Relaxed structures: ReAgF6

In ReAgF6, every Re atom was replaced by Mn or Tc. Each began in the structure of ReAgF6, and the atoms and the lattice relaxed within its symmetry.

ReAgF6 (R-3), spin-polarized, relaxed in r2SCAN (our DFT code):
{"group": "R-3", "cell": {"a": 5.196, "c": 15.817}, "sites": [["Ag", "3a", 0, 0, 0], ["F", "18f", 0.0179, 0.7169, 0.4284], ["Re", "3b", 0, 0, 0.5]]}

ReAgF6 (R-3), spin-polarized, relaxed in WC (SIESTA):
{"group": "R-3", "cell": {"a": 5.143, "c": 14.589}, "sites": [["Ag", "3a", 0, 0, 0], ["F", "18f", 0.0111, 0.3911, 0.091], ["Re", "3b", 0, 0, 0.5]]}

MnAgF6 (R-3), spin-polarized, relaxed in PBEsol (our DFT code) (doubtful):
{"group": "R-3", "cell": {"a": 5.041, "c": 13.962}, "sites": [["Ag", "3a", 0, 0, 0], ["F", "18f", 0.0073, 0.7126, 0.4256], ["Mn", "3b", 0, 0, 0.5]]}

TcAgF6 (R-3), relaxed in PBEsol (our DFT code) (doubtful):
{"group": "R-3", "cell": {"a": 5.272, "c": 14.908}, "sites": [["Ag", "3a", 0, 0, 0], ["F", "18f", 0.0072, 0.7129, 0.4265], ["Tc", "3b", 0, 0, 0.5]]}

TcAgF6 (R-3), relaxed in r2SCAN (our DFT code):
{"group": "R-3", "cell": {"a": 5.165, "c": 15.003}, "sites": [["Ag", "3a", 0, 0, 0], ["F", "18f", 0.0221, 0.7152, 0.4267], ["Tc", "3b", 0, 0, 0.5]]}

TcAgF6 (R-3), relaxed in WC (SIESTA):
{"group": "R-3", "cell": {"a": 5.081, "c": 14.615}, "sites": [["Ag", "3a", 0, 0, 0], ["F", "18f", 0.0122, 0.387, 0.0911], ["Tc", "3b", 0, 0, 0.5]]}

MnAgF6 (R-3), held on the lattice of ReAgF6, spin-polarized, relaxed in PBEsol (our DFT code) (doubtful):
{"group": "R-3", "cell": {"a": 5.392, "c": 15.217}, "sites": [["Ag", "3a", 0, 0, 0], ["F", "18f", 0.0329, 0.4373, 0.2353], ["Mn", "3b", 0, 0, 0.5]]}

MnAgF6 (R-3), held on the lattice of ReAgF6, spin-polarized, relaxed in r2SCAN (our DFT code) (doubtful):
{"group": "R-3", "cell": {"a": 5.255, "c": 15.162}, "sites": [["Ag", "3a", 0, 0, 0], ["F", "18f", 0.0259, 0.4248, 0.2376], ["Mn", "3b", 0, 0, 0.5]]}
